Relaxed structures: Fm-3m SrF2(110) on Pnma PrScO3(001)

2 cells of SrF2(110) on 1 of PrScO3(001), with [001] along [100]; the film is strained by +0.5% and −1.6% in the plane and +0.5% along its normal. The learned potential PET-MAD placed the film on the substrate, for up to three pairs of terminations. DFT then relaxed up to 6 Å on each side of the interface, with the rest of the substrate held and the rest of the film rigid, and the same atoms of each slab alone.

The interface (36 F, 42 O, 14 Pr, 14 Sc and 18 Sr atoms), relaxed in r2SCAN+rVV10:
124
Lattice="5.8046 0 0 0 8.0379 0 0 0 50.4" pbc="T T F"
O 2.038 0.124 6.546
O 2.036 3.898 6.544
O 0.098 6.031 6.978
Pr 2.793 6.033 7.27
Pr 3.079 2.016 7.37
Sc 0.213 4.066 7.44
Sc 0.214 7.996 7.441
O 5.55 2.012 7.567
O 4.132 4.41 8.55
O 4.135 7.643 8.552
O 1.125 4.326 9.186
O 1.126 7.727 9.184
O 2.69 2.011 9.664
Pr 5.515 6.028 10.123
Sc 2.928 4.026 10.222
Sc 2.928 8.033 10.222
Pr 0.275 2.011 10.273
O 3.104 6.03 10.776
O 4.631 0.45 11.372
O 4.63 3.569 11.372
O 1.736 0.442 11.92
O 1.736 3.577 11.92
O 0.213 6.028 12.457
Sc 0 0 13.041
Pr 3.215 2.01 12.962
Sc 0 4.019 13.041
Pr 2.59 6.028 13.12
O 5.592 2.01 13.625
O 4.069 4.461 14.162
O 4.069 7.596 14.162
O 1.167 4.461 14.724
O 1.167 7.596 14.724
O 2.689 2.01 15.262
Sc 2.902 0 15.845
Sc 2.902 4.019 15.845
Pr 5.492 6.028 15.767
Pr 0.312 2.01 15.924
O 3.115 6.028 16.429
O 4.638 0.442 16.966
O 4.638 3.577 16.966
O 1.736 0.442 17.529
O 1.736 3.577 17.529
O 0.213 6.028 18.066
Sc 0 0 18.649
Pr 3.215 2.01 18.571
Sc 0 4.019 18.649
Pr 2.59 6.028 18.728
O 5.592 2.01 19.233
O 4.069 4.461 19.77
O 4.069 7.596 19.77
O 1.199 4.46 20.316
O 1.194 7.615 20.328
O 2.709 2.004 20.888
Pr 5.487 6.034 21.354
Sc 2.931 0.012 21.475
Pr 0.356 1.954 21.51
Sc 2.885 4.01 21.471
O 3.111 6.026 22.065
O 4.766 0.281 22.436
O 4.731 3.661 22.378
O 1.784 0.428 23.205
O 1.744 3.554 23.206
O 0.255 5.986 23.746
Sc 5.65 3.971 24.042
Sc 5.733 0.008 24.192
Pr 2.653 6.123 24.333
Pr 3.082 1.998 24.548
O 5.547 2.025 24.697
O 3.912 4.292 25.164
O 3.933 7.855 25.163
F 0.969 7.403 26
F 3.154 2.091 27.102
Sr 4.813 0.19 27.365
Sr 4.616 4.028 27.431
F 0.236 2.196 27.743
F 3.607 6.154 27.692
F 0.468 4.407 29.318
Sr 1.902 2.131 29.384
F 0.518 8.034 29.407
F 3.439 0.252 29.485
F 3.359 4.066 29.514
Sr 2.085 6.209 29.533
F 0.566 2.184 31.443
Sr 4.918 0.174 31.487
F 3.446 2.168 31.519
Sr 4.917 4.177 31.48
F 0.591 6.186 31.536
F 3.484 6.192 31.503
F 0.556 0.165 33.54
F 3.485 0.166 33.54
Sr 2.021 2.175 33.54
F 0.556 4.184 33.54
F 3.485 4.185 33.54
Sr 2.021 6.194 33.54
Sr 4.923 0.165 35.593
F 0.583 2.176 35.592
F 3.458 2.174 35.592
Sr 4.923 4.184 35.593
F 0.583 6.195 35.592
F 3.458 6.193 35.592
F 0.556 0.165 37.645
F 3.485 0.166 37.644
Sr 2.021 2.175 37.645
F 0.556 4.184 37.645
F 3.485 4.185 37.644
Sr 2.021 6.194 37.645
Sr 4.924 0.166 39.675
F 0.588 2.174 39.71
F 3.459 2.174 39.71
Sr 4.924 4.185 39.675
F 0.588 6.193 39.71
F 3.459 6.193 39.71
F 0.56 0.163 41.72
F 3.479 0.163 41.721
F 0.56 4.182 41.72
F 3.479 4.182 41.721
Sr 2.021 2.172 41.811
Sr 2.021 6.191 41.811
Sr 4.923 0.161 43.642
Sr 4.923 4.18 43.642
F 0.492 2.171 43.78
F 3.553 2.17 43.781
F 0.492 6.19 43.78
F 3.553 6.189 43.781

The strained slab of Fm-3m SrF2(110) alone (36 F and 18 Sr atoms), relaxed in r2SCAN+rVV10:
54
Lattice="5.8046 0 0 0 8.0379 0 0 0 30.24" pbc="T T F"
F 0.479 2.189 6.931
F 3.538 2.189 6.93
F 0.476 6.207 6.932
F 3.538 6.208 6.932
Sr 4.912 0.181 7.072
Sr 4.911 4.2 7.072
Sr 2.01 2.191 8.898
Sr 2.009 6.21 8.899
F 0.552 0.181 8.991
F 3.47 0.182 8.99
F 0.551 4.2 8.992
F 3.469 4.2 8.991
Sr 4.912 0.183 11.039
F 0.573 2.192 11.006
F 3.445 2.192 11.006
Sr 4.913 4.201 11.039
F 0.574 6.211 11.007
F 3.446 6.211 11.004
F 0.545 0.183 13.069
F 3.474 0.185 13.069
Sr 2.01 2.193 13.069
F 0.545 4.202 13.069
F 3.474 4.204 13.069
Sr 2.01 6.212 13.069
Sr 4.912 0.184 15.121
F 0.571 2.194 15.121
F 3.447 2.192 15.121
Sr 4.912 4.203 15.121
F 0.571 6.213 15.121
F 3.447 6.211 15.121
F 0.545 0.183 17.173
F 3.474 0.185 17.173
Sr 2.01 2.193 17.173
F 0.545 4.202 17.173
F 3.474 4.204 17.173
Sr 2.01 6.212 17.173
Sr 4.912 0.184 19.204
F 0.576 2.192 19.239
F 3.447 2.192 19.239
Sr 4.912 4.203 19.204
F 0.576 6.211 19.239
F 3.447 6.211 19.239
F 0.549 0.181 21.249
F 0.549 4.2 21.249
F 3.468 0.181 21.25
Sr 2.009 2.191 21.34
F 3.468 4.2 21.25
Sr 2.009 6.209 21.34
Sr 4.912 0.179 23.17
Sr 4.912 4.198 23.17
F 0.481 2.189 23.308
F 3.541 2.188 23.31
F 0.481 6.208 23.308
F 3.541 6.207 23.31
